Relaxed point defects in NbTaK2O6 (Amm2)

Each is one defect in a periodic cell, named by the atoms that it adds and removes. Nearby atoms may have rearranged, and its site needn't be the most stable one. Unless it was free, the lattice is the bulk crystal's, which may come from another functional.

O in place of one Ta atom (K16Nb8O49Ta7, charge -4, atomic moments summing to 0.9 μB), loosely relaxed in r2SCAN:
80
Lattice="-7.9606 5.6756 -5.688 -7.9606 5.6756 5.688 7.9606 5.6756 -5.688" pbc="T T T"
K -2.003 11.36 -8.563
Ta -3.986 8.514 -8.464
Nb -0.014 8.548 -8.464
Ta -3.98 14.18 -8.508
Ta 3.977 8.455 -8.436
O -0.004 9.953 -7.169
O -3.987 12.745 -7.16
O -3.985 9.964 -7.149
O -5.973 11.355 -5.768
O -2 11.365 -5.766
K -6.01 14.231 -5.786
K -5.881 8.385 -5.69
K -2.102 8.375 -5.681
K 1.988 8.495 -5.684
Ta -3.988 11.364 -5.654
Nb -7.91 5.676 -5.631
Nb -0.041 5.679 -5.631
Nb -7.968 11.355 -5.602
O -3.75 5.166 -4.62
O 3.972 7.08 -4.355
O -7.973 7.126 -4.301
O 0.014 7.131 -4.301
O -7.964 9.941 -4.332
O -0.004 9.945 -4.338
O -3.983 10.025 -4.291
O -3.992 12.74 -4.286
O -7.968 12.769 -4.329
O -7.984 15.585 -4.304
O -4.018 7.366 -4.22
K -5.877 5.702 -2.993
K -1.979 5.737 -2.869
K 1.997 5.685 -2.873
O -9.948 8.499 -2.945
O 1.976 8.505 -2.947
O -5.992 8.578 -2.85
O -1.982 8.574 -2.867
O -9.949 14.206 -2.932
O -5.958 14.179 -2.894
Nb 0.003 2.871 -2.784
Nb -7.958 8.495 -2.78
Ta -3.98 8.497 -2.836
Nb -0.002 8.503 -2.791
K -5.975 11.345 -2.822
K -1.994 11.346 -2.825
K -10.063 11.35 -2.716
O -3.98 4.29 -1.553
O -11.948 9.836 -1.624
O -11.948 12.869 -1.574
O -0.009 4.272 -1.479
O -7.966 7.087 -1.475
O -0.004 7.096 -1.475
O -7.955 9.925 -1.492
O -0.023 9.934 -1.501
O -3.989 10.017 -1.462
O -7.925 12.803 -1.503
O -3.964 12.784 -1.454
O -3.98 7.119 -1.427
O -5.967 5.674 -0.105
O -2.003 5.673 -0.09
K -10.01 8.623 -0.05
O -14.086 11.36 -0.097
O -9.786 11.381 -0.119
O -5.929 11.386 -0.097
O -2.037 11.372 -0.082
K -1.993 2.817 0.009
Ta -3.991 5.703 0.029
K -5.966 8.543 -0.011
K -2.003 8.544 -0.009
Ta -3.979 11.3 0.035
Nb -7.969 5.686 0.075
O -12.105 9.544 1.192
O -3.986 4.246 1.283
O -3.989 7.083 1.348
O -7.963 7.1 1.354
O -7.932 9.917 1.383
O -3.989 9.927 1.355
O -9.981 8.55 2.741
O -5.985 8.53 2.759
K -5.867 5.673 2.978
O -8.018 7.129 4.183

O in place of one Nb atom (K16Nb7O49Ta8, charge -1), loosely relaxed in r2SCAN:
80
Lattice="-7.9606 5.6756 -5.688 -7.9606 5.6756 5.688 7.9606 5.6756 -5.688" pbc="T T T"
O -0.002 10.252 -10.074
K -2.025 11.347 -8.557
Nb -0.002 8.436 -8.403
O -3.971 9.923 -7.164
O 0.001 9.922 -7.196
O -3.971 12.771 -7.162
O -5.957 11.345 -5.755
O -2.003 11.344 -5.768
K -5.999 8.422 -5.713
K -1.998 8.511 -5.683
K 1.996 8.509 -5.683
Nb -7.965 11.349 -5.662
K -6 14.277 -5.714
Ta -3.985 11.349 -5.647
Nb -0.004 11.348 -5.62
Nb 0 5.672 -5.534
O -7.951 5.673 -5.118
O -7.961 6.764 -4.378
O -7.96 9.883 -4.351
O -7.961 12.81 -4.351
O -3.929 7.097 -4.308
O -0.001 7.103 -4.343
O 3.928 7.098 -4.308
O -3.992 9.934 -4.322
O 0 9.931 -4.346
O -3.991 12.759 -4.322
O -9.92 8.441 -2.993
O -6.001 8.442 -2.991
O -9.922 14.246 -2.989
O -6 14.246 -2.989
K -5.937 5.673 -2.867
O -2.028 8.519 -2.905
O 2.027 8.52 -2.904
K -9.968 11.348 -2.864
K -5.958 11.346 -2.865
Ta -3.969 2.864 -2.838
Ta 3.963 2.865 -2.839
K -1.991 5.674 -2.847
K 1.989 5.674 -2.848
Ta -3.968 8.479 -2.842
Ta 3.964 8.479 -2.842
Nb -0.002 2.791 -2.731
Nb -7.963 8.585 -2.718
Nb -0.002 8.552 -2.737
K -1.946 11.347 -2.742
O -3.99 4.247 -1.476
O 0.001 4.281 -1.475
O -7.961 7.098 -1.505
O -3.989 7.096 -1.473
O 0 7.061 -1.474
O -11.868 9.906 -1.494
O -7.963 9.942 -1.498
O -4.054 9.906 -1.495
O -0.004 9.858 -1.524
O -11.87 12.787 -1.495
O -7.962 12.752 -1.496
O -4.054 12.788 -1.494
O -5.958 5.669 -0.08
O -2.004 5.669 -0.066
O -9.915 11.346 -0.084
O -6.011 11.346 -0.087
K -1.962 2.743 -0.026
Ta -3.983 5.674 0.041
K -9.96 8.509 0.007
K -5.965 8.508 0.006
K -1.963 8.602 -0.026
Ta -11.949 11.346 -0.012
Ta -3.973 11.346 -0.012
O -2.149 11.347 -0.04
O -13.776 11.351 -0.036
O -7.96 7.087 1.342
O -7.961 9.913 1.345
O -3.971 4.26 1.367
O -3.97 7.084 1.365
O -11.892 9.92 1.378
O -4.031 9.92 1.379
O -9.987 8.497 2.781
O -5.935 8.497 2.78
K -6.018 5.673 2.947
O -7.961 7.156 4.17

O in place of one Nb atom (K16Nb7O49Ta8, charge -3), loosely relaxed in r2SCAN:
80
Lattice="-7.9606 5.6756 -5.688 -7.9606 5.6756 5.688 7.9606 5.6756 -5.688" pbc="T T T"
K -1.878 11.38 -8.71
Nb 0.002 8.513 -8.492
O 0.007 10.001 -7.287
O -3.987 9.912 -7.155
O -3.984 12.759 -7.162
O -5.951 11.344 -5.769
O -2.012 11.334 -5.8
K -5.94 14.116 -5.777
K -6.071 8.408 -5.678
K -2.011 8.493 -5.717
K 1.987 8.497 -5.705
Ta -3.982 11.335 -5.662
Nb -7.974 11.36 -5.637
O -7.314 5.379 -4.907
O -7.746 15.403 -4.554
O -0.086 7.108 -4.417
O -0.01 9.903 -4.431
O -7.971 12.818 -4.353
O -4.089 7.082 -4.302
O 3.962 7.111 -4.289
O -8.048 7.425 -4.253
O -3.991 9.929 -4.326
O -7.965 10.066 -4.273
O -3.97 12.744 -4.32
O -2.056 8.48 -2.961
O 2.005 8.491 -2.954
Ta 3.95 2.873 -2.851
K -1.99 5.671 -2.873
K 1.983 5.67 -2.874
Ta 3.986 8.469 -2.854
O -9.97 14.209 -2.942
O -5.936 14.156 -2.886
Ta -3.982 2.853 -2.831
K -5.94 5.705 -2.804
Nb -7.954 8.483 -2.82
Ta -3.979 8.49 -2.838
Nb 0.008 8.491 -2.809
O -10.021 8.601 -2.822
O -5.955 8.599 -2.832
K -9.978 11.367 -2.84
K -5.97 11.357 -2.843
Nb -0.016 2.812 -2.734
K -1.905 11.344 -2.726
O -0.049 9.859 -1.665
O -3.975 4.246 -1.458
O -0.008 4.276 -1.457
O -0.007 7.049 -1.512
O -3.987 7.099 -1.462
O -3.991 9.924 -1.469
O -8.055 10.075 -1.494
O -12.026 12.762 -1.451
O -7.973 12.833 -1.506
O -4.001 12.773 -1.469
O -7.964 7.133 -1.43
O -12.014 9.934 -1.449
O -5.954 5.672 -0.081
O -2.017 5.687 -0.075
K -1.911 8.636 -0.059
K -1.937 2.732 -0.013
Ta -3.984 5.675 0.044
K -9.956 8.519 -0.013
K -5.974 8.521 -0.009
O -13.971 11.084 0.048
Ta -11.937 11.321 -0.011
Nb -7.911 11.301 0.037
Ta -3.888 11.343 -0.023
O -2.108 11.344 -0.003
O -10.06 11.368 -0.029
O -6.005 11.369 -0.045
Nb -7.975 5.69 0.051
O -7.971 7.074 1.348
O -7.998 9.93 1.336
O -3.99 4.273 1.378
O -3.985 7.083 1.382
O -11.917 9.912 1.409
O -4.026 9.918 1.399
O -5.951 8.533 2.74
O -9.979 8.493 2.777
K -6.076 5.649 2.942
O -7.917 7.152 4.132

O in place of one Nb atom (K16Nb7O49Ta8, charge -5), loosely relaxed in r2SCAN:
80
Lattice="-7.9606 5.6756 -5.688 -7.9606 5.6756 5.688 7.9606 5.6756 -5.688" pbc="T T T"
O 0.025 10.911 -10.556
K -1.881 11.363 -8.719
Ta -3.976 8.518 -8.5
Ta 3.969 8.518 -8.502
Ta -3.982 14.179 -8.501
O -3.981 9.938 -7.163
O -3.989 12.767 -7.154
O -0.002 9.907 -7.112
O -5.952 11.355 -5.771
O -2.018 11.35 -5.781
Ta -4.005 5.675 -5.653
Ta 4.008 5.674 -5.653
K -6.037 8.385 -5.716
K -1.976 8.487 -5.696
K 1.974 8.487 -5.696
Nb -0.004 11.328 -5.669
Ta -3.983 11.355 -5.664
K -6.078 14.377 -5.708
Nb -7.963 11.344 -5.646
O -0.001 7.082 -4.351
O -0.001 9.927 -4.36
O -3.951 7.104 -4.283
O 3.949 7.103 -4.284
O -7.96 7.438 -4.316
O -3.983 9.943 -4.324
O -7.962 10.036 -4.284
O -7.962 12.744 -4.321
O -3.981 12.761 -4.33
O -7.969 15.441 -4.134
K -6.075 5.688 -3.022
K -1.976 5.667 -2.879
K 1.973 5.668 -2.878
O -9.994 8.542 -2.871
O -5.928 8.544 -2.869
O -2.025 8.505 -2.929
O 2.022 8.507 -2.928
O -9.991 14.134 -2.898
O -5.934 14.139 -2.899
Nb -0.004 2.804 -2.773
Nb -7.962 8.456 -2.85
Ta -3.982 8.504 -2.814
Nb -0.002 8.504 -2.791
K -9.948 11.339 -2.832
K -5.976 11.34 -2.833
Nb -7.966 14.146 -2.804
K -1.906 11.346 -2.739
O -0.004 9.852 -1.621
O -3.981 4.262 -1.474
O -0.002 4.267 -1.468
O -7.961 7.066 -1.477
O -3.974 7.092 -1.466
O 0 7.06 -1.484
O -11.909 9.903 -1.476
O -4.012 9.904 -1.476
O -7.961 9.99 -1.488
O -11.883 12.804 -1.486
O -7.956 12.762 -1.45
O -4.037 12.802 -1.485
O -13.732 11.424 -0.185
O -2.184 11.414 -0.168
O -5.946 5.674 -0.093
O -2.012 5.68 -0.083
O -9.933 11.364 -0.098
O -5.986 11.362 -0.094
K -1.925 2.706 -0.028
Ta -3.983 5.678 0.024
K -9.935 8.525 -0.016
K -5.99 8.524 -0.015
K -1.892 8.692 -0.022
Nb -7.96 11.313 0.013
O -7.962 7.085 1.318
O -7.96 9.916 1.344
O -3.979 4.267 1.364
O -3.984 7.085 1.358
O -11.934 9.923 1.391
O -3.991 9.922 1.391
O -9.986 8.51 2.756
O -5.939 8.509 2.757
K -6.06 5.67 2.945
O -7.963 7.143 4.093

O in place of one Nb atom (K16Nb7O49Ta8, charge -2, atomic moments summing to 0.9 μB), loosely relaxed in r2SCAN:
80
Lattice="-7.9606 5.6756 -5.688 -7.9606 5.6756 5.688 7.9606 5.6756 -5.688" pbc="T T T"
O 0.001 11.345 -10.745
O -0.006 10.205 -10.001
K -2.022 11.346 -8.572
Ta -3.991 8.528 -8.513
Ta -3.99 14.168 -8.515
Nb -0.002 8.473 -8.424
O -3.972 9.928 -7.162
O 0 9.923 -7.17
O -3.973 12.766 -7.16
O -5.957 11.345 -5.756
O -2.003 11.344 -5.765
Ta -3.969 5.672 -5.668
Ta 3.967 5.672 -5.668
K -6.011 8.387 -5.705
K -1.993 8.51 -5.68
K 1.991 8.509 -5.68
Nb -7.965 11.348 -5.656
K -6.011 14.309 -5.706
Ta -3.986 11.349 -5.65
Nb -0.004 11.348 -5.613
Nb -0.001 5.673 -5.544
O -7.96 9.886 -4.354
O -7.961 12.806 -4.355
O -7.964 6.806 -4.308
O -3.907 7.097 -4.305
O 0 7.108 -4.345
O 3.906 7.098 -4.306
O -3.991 9.933 -4.325
O 0.001 9.932 -4.338
O -3.991 12.76 -4.326
O -9.93 8.442 -2.988
O -5.992 8.441 -2.987
O -9.929 14.248 -2.989
O -5.992 14.248 -2.989
K -5.942 5.671 -2.885
O -2.026 8.521 -2.9
O 2.024 8.522 -2.9
K -9.957 11.348 -2.868
K -5.968 11.346 -2.869
Ta -3.974 2.852 -2.825
K -1.987 5.673 -2.847
K 1.984 5.673 -2.847
Ta -3.974 8.493 -2.827
Nb -0.002 2.796 -2.731
Nb -7.962 8.547 -2.738
Nb -0.002 8.549 -2.732
K -1.946 11.347 -2.734
O -3.989 4.253 -1.475
O 0 4.286 -1.477
O -7.961 7.095 -1.48
O -3.988 7.09 -1.472
O 0.001 7.057 -1.474
O -11.845 9.894 -1.504
O -7.961 9.913 -1.523
O -4.077 9.893 -1.505
O -0.001 9.86 -1.523
O -11.847 12.801 -1.505
O -7.96 12.781 -1.521
O -4.077 12.802 -1.504
O -9.877 11.345 -0.155
O -6.045 11.345 -0.155
O -5.958 5.669 -0.078
O -2.004 5.669 -0.068
O -13.713 11.347 -0.115
O -2.209 11.346 -0.117
K -1.951 2.709 -0.019
Ta -3.982 5.674 0.039
K -9.954 8.511 0.007
K -5.971 8.51 0.007
K -1.953 8.633 -0.018
O -7.96 7.086 1.349
O -7.96 9.911 1.343
O -3.971 4.259 1.364
O -3.97 7.085 1.362
O -11.869 9.92 1.382
O -4.053 9.921 1.383
O -9.986 8.494 2.786
O -5.936 8.494 2.786
K -6.018 5.673 2.955
O -7.961 7.159 4.166

O in place of one Nb atom (K16Nb7O49Ta8, charge -4, atomic moments summing to 0.9 μB), loosely relaxed in r2SCAN:
80
Lattice="-7.9606 5.6756 -5.688 -7.9606 5.6756 5.688 7.9606 5.6756 -5.688" pbc="T T T"
O 0.055 10.93 -10.685
K -1.903 11.373 -8.681
Ta -3.99 8.526 -8.512
Nb -0.005 8.463 -8.461
Ta -3.982 14.173 -8.512
O -3.974 9.932 -7.166
O -0.003 9.932 -7.171
O -3.986 12.768 -7.155
O -2.014 11.349 -5.783
O -5.95 11.352 -5.772
Ta -4.01 5.67 -5.669
Ta 4.015 5.67 -5.668
K -6.033 8.391 -5.696
K -1.986 8.493 -5.691
K 1.983 8.492 -5.691
Ta -3.982 11.352 -5.66
K -6.03 14.304 -5.737
Nb -7.964 11.346 -5.639
Nb -0.004 11.342 -5.647
O -0.004 7.094 -4.385
O 0 9.92 -4.384
O -3.951 7.108 -4.289
O 3.947 7.107 -4.288
O -7.974 7.446 -4.299
O -3.982 9.943 -4.325
O -7.961 10.046 -4.279
O -7.961 12.766 -4.323
O -3.985 12.76 -4.326
O -7.964 15.452 -4.292
K -6.058 5.696 -2.99
K -1.982 5.668 -2.873
K 1.979 5.668 -2.873
O -2.025 8.499 -2.935
O 2.021 8.501 -2.933
O -9.996 8.557 -2.854
O -5.93 8.556 -2.857
O -9.963 14.188 -2.936
O -5.96 14.185 -2.938
Ta -3.98 2.85 -2.824
Nb -7.962 8.463 -2.835
Ta -3.98 8.498 -2.825
Nb -0.001 8.487 -2.799
K -9.956 11.339 -2.837
K -5.968 11.339 -2.836
Nb -0.004 2.795 -2.744
K -1.906 11.334 -2.711
O -0.006 9.844 -1.641
O -3.99 4.256 -1.479
O -0.002 4.259 -1.459
O 0 7.047 -1.493
O -7.961 7.085 -1.459
O -3.977 7.093 -1.467
O -11.927 9.918 -1.479
O -3.995 9.918 -1.479
O -7.965 10.029 -1.499
O -11.889 12.797 -1.49
O -7.958 12.797 -1.477
O -4.031 12.796 -1.49
O -5.95 5.673 -0.095
O -2.013 5.677 -0.084
O -13.765 11.377 -0.067
O -9.935 11.371 -0.081
O -5.99 11.371 -0.08
O -2.153 11.376 -0.053
K -1.937 2.719 -0.011
Ta -3.986 5.677 0.028
K -9.942 8.52 -0.016
K -5.982 8.52 -0.016
K -1.933 8.631 -0.049
Nb -7.959 11.281 0.044
O -7.962 7.081 1.337
O -3.981 4.268 1.363
O -3.978 7.085 1.362
O -11.901 9.918 1.388
O -7.96 9.908 1.351
O -4.023 9.917 1.39
O -9.987 8.505 2.767
O -5.938 8.504 2.768
K -6.058 5.658 2.975
O -7.961 7.132 4.119

K in place of one O atom (K17Nb8O47Ta8, charge +3), loosely relaxed in r2SCAN:
80
Lattice="-7.9606 5.6756 -5.688 -7.9606 5.6756 5.688 7.9606 5.6756 -5.688" pbc="T T T"
O 0.002 9.98 -9.981
Ta -3.952 8.528 -8.539
Ta 3.948 8.527 -8.539
K -1.996 11.33 -8.524
Nb -0.002 8.482 -8.408
O -3.915 9.956 -7.205
O -3.935 12.807 -7.168
O 0.001 9.886 -7.132
K -5.595 8.644 -5.82
O -5.948 11.341 -5.778
O -1.988 11.366 -5.761
Ta -3.973 5.694 -5.671
O -2.01 5.701 -5.693
O 2.012 5.7 -5.695
Ta 3.969 5.694 -5.671
O -6.073 5.824 -5.673
O 6.075 5.822 -5.676
K -2.013 8.542 -5.715
K 2.012 8.542 -5.715
Ta -3.955 11.385 -5.674
K -5.918 14.112 -5.703
Nb -0.002 11.339 -5.57
Nb -7.962 11.351 -5.572
Nb -0.003 5.685 -5.538
K -7.96 7.809 -5.034
O 0.004 7.235 -4.445
O -7.96 12.825 -4.4
O -3.99 7.102 -4.319
O 3.991 7.102 -4.319
O -3.958 9.962 -4.311
O 0.001 9.983 -4.251
O -3.975 12.779 -4.333
O 0.001 4.375 -4.187
O -7.959 10.065 -4.142
O -9.864 8.475 -3.019
O -6.055 8.475 -3.019
Nb -0.005 8.33 -2.886
O -2.009 8.479 -2.908
O 2.011 8.48 -2.908
K -9.996 11.384 -2.851
K -5.926 11.385 -2.85
K -2.04 11.35 -2.888
O -9.946 14.169 -2.944
O -5.974 14.168 -2.943
K -2.059 5.632 -2.822
K 2.057 5.634 -2.822
K -5.965 5.653 -2.835
Ta -11.95 8.52 -2.836
Ta -3.979 8.52 -2.836
Nb -0.002 2.79 -2.746
Nb -7.962 8.667 -2.513
O 0.001 6.96 -1.596
O -7.959 7.059 -1.564
O -4.043 4.279 -1.517
O -4.023 7.131 -1.48
O 0.002 9.71 -1.464
O -11.943 9.942 -1.477
O -3.978 9.941 -1.478
O -7.959 12.696 -1.514
O -11.929 12.776 -1.487
O -3.991 12.776 -1.487
O 0.002 4.032 -1.277
O -7.958 9.928 -1.239
Nb 0 10.962 -0.187
K -2.367 2.968 -0.131
O -5.971 5.69 -0.073
O -2.01 5.665 -0.09
Ta -4.009 5.709 0.014
K -2.043 8.439 -0.014
K -9.999 8.517 0.063
K -5.923 8.517 0.064
O -7.959 7.168 1.288
O -11.99 9.948 1.339
O -3.929 9.949 1.339
O -4.001 4.287 1.377
O -3.983 7.103 1.355
K -5.922 5.674 2.799
O -9.971 8.528 2.782
O -5.947 8.529 2.782
O -7.959 6.919 4.065

Ta in place of one O atom (K16Nb8O47Ta9, charge +3), loosely relaxed in r2SCAN:
80
Lattice="-7.9606 5.6756 -5.688 -7.9606 5.6756 5.688 7.9606 5.6756 -5.688" pbc="T T T"
K -1.99 11.368 -8.552
Nb 0.02 8.481 -8.386
O -3.792 10.032 -7.327
O -0.018 9.923 -7.16
O -0.037 7.119 -7.073
O -3.962 12.84 -7.142
K -5.38 8.917 -6.099
O -5.919 11.381 -5.785
Nb -0.053 5.646 -5.651
Ta -3.983 5.716 -5.665
O 1.947 5.71 -5.689
Ta 3.853 5.699 -5.681
K -1.996 8.542 -5.715
K 1.974 8.512 -5.684
Nb -7.957 11.349 -5.662
O -1.974 11.389 -5.732
Ta -3.925 11.468 -5.677
K -5.973 14.159 -5.664
Nb 0.004 11.309 -5.511
O -6.052 6.067 -5.448
Ta -7.164 7.668 -4.895
O -7.867 9.552 -4.671
O -3.865 7.142 -4.354
O -4.035 4.304 -4.308
O -0.064 7.052 -4.263
O 3.968 7.078 -4.314
O -0.048 9.84 -4.33
O -3.957 9.983 -4.32
O -3.956 12.812 -4.325
O -7.982 15.488 -4.325
O -7.949 12.572 -4.233
O -6.067 8.225 -3.277
O -9.923 14.127 -2.996
K 2.025 5.686 -2.866
O 1.965 8.441 -2.933
O -10.016 8.547 -2.879
Ta -3.982 8.519 -2.857
K -5.95 11.34 -2.913
K -9.999 11.357 -2.863
K -2.052 11.358 -2.858
O -5.973 14.144 -2.916
Ta -3.981 2.855 -2.813
Nb 0.026 2.918 -2.799
K -2.039 5.667 -2.843
Nb -0.046 8.427 -2.828
O -2.038 8.553 -2.821
Ta 3.862 8.556 -2.823
K -5.963 5.552 -2.731
Nb -8.169 8.477 -2.54
O 0.033 4.387 -1.617
O 0.183 10.011 -1.628
O -7.845 10.102 -1.563
O -4.013 4.239 -1.46
O -4.044 7.093 -1.502
O -4.15 9.902 -1.514
O -11.914 12.792 -1.504
O -4.021 12.76 -1.482
O -0.026 7.141 -1.395
O -12.094 9.966 -1.444
O -7.979 7.097 -1.338
O 0.064 1.75 -1.057
O -2.005 5.62 -0.057
O -9.998 11.306 -0.081
O -2.074 11.308 -0.116
K -2.199 2.858 -0.026
O -5.979 5.653 -0.025
Ta -3.995 5.682 0.014
K -2.065 8.407 -0.04
K -5.969 8.485 0.018
Nb -0.231 11.011 -0.022
K -10.012 8.538 0.082
O -3.977 7.093 1.332
O -7.984 9.866 1.324
O -3.982 9.913 1.296
O -4.018 4.275 1.4
O -7.964 6.999 1.531
O -9.961 8.493 2.833
O -5.945 8.518 2.767
Ta -3.892 8.545 2.768
K -5.94 5.756 2.861

Ta in place of one O atom (K16Nb8O47Ta9, charge +5), loosely relaxed in r2SCAN:
80
Lattice="-7.9606 5.6756 -5.688 -7.9606 5.6756 5.688 7.9606 5.6756 -5.688" pbc="T T T"
O 0.043 9.934 -9.95
K -1.999 11.361 -8.557
Nb 0.011 8.513 -8.428
O -3.798 10.009 -7.289
O -0.005 9.913 -7.119
O -4.009 12.806 -7.124
K -5.035 8.654 -5.846
Nb 0.062 5.697 -5.698
O 1.958 5.661 -5.673
Ta 3.948 5.702 -5.712
K -1.941 8.544 -5.73
K 2.017 8.528 -5.714
O -5.931 11.254 -5.701
O -1.959 11.397 -5.718
Ta -3.941 11.465 -5.683
K -5.954 14.141 -5.677
Nb 0.007 11.283 -5.596
O -6.372 6.383 -5.5
Ta -7.421 8.214 -5.396
O -8.172 9.761 -4.434
O -3.857 7.083 -4.3
O -0.079 7.097 -4.322
O 3.93 7.069 -4.302
O -0.026 9.889 -4.273
O -7.944 12.687 -4.297
O -3.962 12.806 -4.323
O 0.011 4.252 -4.23
O -3.87 9.992 -4.232
O -6.356 8.299 -3.58
O -9.911 14.134 -2.963
O -2.019 2.893 -2.873
K -5.964 5.681 -2.86
Nb 0.062 8.412 -2.896
O -10.018 8.466 -2.854
O 1.963 8.45 -2.9
K -9.967 11.346 -2.907
K -5.945 11.332 -2.911
O -5.989 14.125 -2.897
Ta -4.006 2.891 -2.849
K -2.02 5.648 -2.839
K 2.046 5.624 -2.82
Ta -3.841 8.529 -2.847
O -1.991 8.523 -2.762
K -2.017 11.395 -2.843
Nb -8.095 8.483 -2.629
O -4.052 4.264 -1.482
O 0.016 7.005 -1.493
O -4.089 7.121 -1.491
O -4.122 9.9 -1.48
O 0.103 9.932 -1.502
O -7.894 10.002 -1.511
O -11.835 12.693 -1.499
O -4.017 12.749 -1.465
O -7.924 7.075 -1.424
O -12.077 9.934 -1.428
O -7.984 12.752 -1.412
O -0.27 1.537 -1.191
O 0.146 3.974 -1.203
O -2.018 5.664 -0.12
K -2.336 2.882 -0.041
O -5.992 5.669 -0.013
Ta -4.005 5.709 -0.006
Nb -0.01 5.756 0.008
K -2.032 8.449 -0.015
K -9.984 8.504 0.045
K -5.953 8.484 0.024
Nb -0.134 11.082 -0.049
O -9.951 11.231 -0.029
O -2.051 11.278 0.002
Ta -11.798 11.366 -0.018
O -3.973 7.095 1.339
O -4.011 9.895 1.335
O -4.02 4.274 1.413
O -12.055 9.961 1.362
O -7.951 7.048 1.511
Ta -3.925 8.565 2.75
Ta -4.015 2.87 2.85
Nb -7.963 8.54 2.763
K -5.935 5.719 2.855
O -5.939 8.456 2.893

Ta in place of one O atom (K16Nb8O47Ta9, charge +7), loosely relaxed in r2SCAN:
80
Lattice="-7.9606 5.6756 -5.688 -7.9606 5.6756 5.688 7.9606 5.6756 -5.688" pbc="T T T"
K -1.997 11.352 -8.612
O -1.985 8.589 -8.518
Ta -4.026 8.525 -8.44
O 2.066 8.818 -8.409
O 0.273 10.059 -7.176
O 0.027 7.168 -7.149
O -3.989 9.941 -7.098
O -3.968 12.73 -7.097
Ta -4.009 11.35 -5.776
K -2.007 8.446 -5.702
K -6 8.485 -5.738
O -1.964 11.203 -5.661
O -5.955 11.327 -5.68
K -5.98 14.243 -5.66
Nb -0.068 5.649 -5.567
Nb -7.884 11.287 -5.641
K 1.965 8.148 -5.49
O -8.107 7.164 -4.444
O -7.956 15.643 -4.361
O -3.996 7.142 -4.305
O -0.051 7.149 -4.285
O 3.98 7.072 -4.266
O -8.056 9.98 -4.278
O -3.979 9.993 -4.272
O -7.899 12.798 -4.269
O -3.98 12.763 -4.335
O -4.062 4.341 -4.15
K -6.175 6.179 -3.514
Ta -4.038 8.646 -3.019
O -2.021 2.89 -2.85
O 1.986 2.881 -2.857
K 1.982 5.65 -2.879
O -2.036 8.464 -2.856
O 1.965 8.513 -2.888
O -5.995 8.573 -2.914
Ta -3.875 13.966 -2.912
Nb -8.062 14.094 -2.868
K -2.095 5.664 -2.827
Ta 3.927 8.447 -2.817
O -9.964 8.45 -2.796
Nb -8.059 8.658 -2.847
K -6.008 11.346 -2.789
K -2.008 11.306 -2.83
Nb 0.023 2.852 -2.748
K -9.951 11.371 -2.706
Nb -0.059 8.361 -2.648
Ta -5.695 4.73 -1.555
O -0.038 9.977 -1.644
O -7.863 7.095 -1.46
O -8.004 9.935 -1.458
O -4.022 12.654 -1.536
O -11.926 12.79 -1.47
O -0.017 4.301 -1.414
O -4.616 6.386 -1.444
O -0.014 7.085 -1.351
O -4.008 9.78 -1.401
O -11.944 9.863 -1.364
O -4.093 3.931 -1.073
O -13.938 11.373 -0.179
Nb -8.094 5.928 -0.073
O -2.049 11.308 -0.125
K -2.035 2.761 0.005
O -1.998 5.768 -0.045
K -5.971 8.531 -0.018
K -9.994 8.589 0.005
K -2.012 8.551 0.018
Ta -4.033 11.237 0.027
Ta -11.99 11.276 0.002
O -5.99 11.28 -0.03
Nb -0.116 11.34 -0.009
O -9.978 11.361 -0.033
O -6.128 5.179 0.27
Ta -3.79 5.68 0.319
O -7.945 7.058 1.398
O -4.007 7.161 1.403
O -8.007 9.932 1.397
O -3.974 9.919 1.425
O -3.872 4.287 1.576
K -5.976 5.664 2.904
O -8.007 7.121 4.16

Ta in place of one O atom (K16Nb8O47Ta9, charge +4, atomic moments summing to 0.9 μB), loosely relaxed in r2SCAN:
80
Lattice="-7.9606 5.6756 -5.688 -7.9606 5.6756 5.688 7.9606 5.6756 -5.688" pbc="T T T"
K -1.979 11.376 -8.56
Nb 0.023 8.482 -8.385
O -3.783 10.036 -7.336
O -0.018 9.922 -7.166
O -0.036 7.108 -7.076
O -3.969 12.84 -7.141
K -5.375 8.912 -6.097
O -5.929 11.373 -5.778
Ta -3.965 5.721 -5.668
O 1.942 5.705 -5.684
Ta 3.854 5.699 -5.683
K 1.983 8.518 -5.689
K -2 8.55 -5.723
Nb -7.952 11.366 -5.67
O -1.972 11.389 -5.73
Ta -3.917 11.47 -5.679
K -5.964 14.154 -5.664
Nb -0.046 5.663 -5.642
Nb 0.007 11.314 -5.504
O -6.079 6.082 -5.429
Ta -7.152 7.689 -4.908
O -7.88 9.526 -4.656
O -3.866 7.144 -4.357
O -4.036 4.304 -4.312
O -0.068 7.052 -4.262
O 3.965 7.081 -4.314
O -0.04 9.843 -4.323
O -3.955 9.983 -4.317
O -3.956 12.811 -4.326
O -7.982 15.483 -4.347
O -7.95 12.573 -4.238
O -6.089 8.218 -3.288
O -9.92 14.124 -2.999
K 2.039 5.682 -2.86
O 1.956 8.447 -2.924
Ta -3.973 8.519 -2.863
O -10.014 8.552 -2.862
K -5.942 11.349 -2.915
K -10.006 11.36 -2.867
K -2.058 11.365 -2.858
O -5.974 14.145 -2.917
Ta -3.982 2.857 -2.811
Nb 0.027 2.936 -2.809
K -2.05 5.66 -2.837
Nb -0.042 8.416 -2.842
O -2.03 8.549 -2.823
Ta 3.86 8.559 -2.822
K -5.963 5.558 -2.734
Nb -8.173 8.498 -2.526
O 0.037 4.376 -1.61
O 0.16 10.006 -1.611
O -7.847 10.088 -1.558
O -4.011 4.241 -1.462
O -4.04 7.097 -1.503
O -4.149 9.901 -1.517
O -11.915 12.789 -1.505
O -4.02 12.759 -1.48
O -0.028 7.136 -1.4
O -12.098 9.97 -1.442
O -7.982 7.115 -1.339
O 0.047 1.726 -1.026
O -1.996 5.616 -0.053
O -9.99 11.304 -0.073
O -2.067 11.29 -0.11
K -2.203 2.858 -0.031
O -5.98 5.654 -0.029
Ta -3.997 5.679 0.014
K -2.072 8.405 -0.04
K -5.963 8.481 0.022
Nb -0.23 11.002 -0.043
K -10.02 8.537 0.084
O -3.975 7.093 1.329
O -7.988 9.866 1.323
O -3.987 9.911 1.294
O -4.018 4.272 1.4
O -7.962 6.999 1.529
O -9.956 8.489 2.831
O -5.952 8.512 2.773
Ta -3.884 8.546 2.76
K -5.936 5.754 2.855
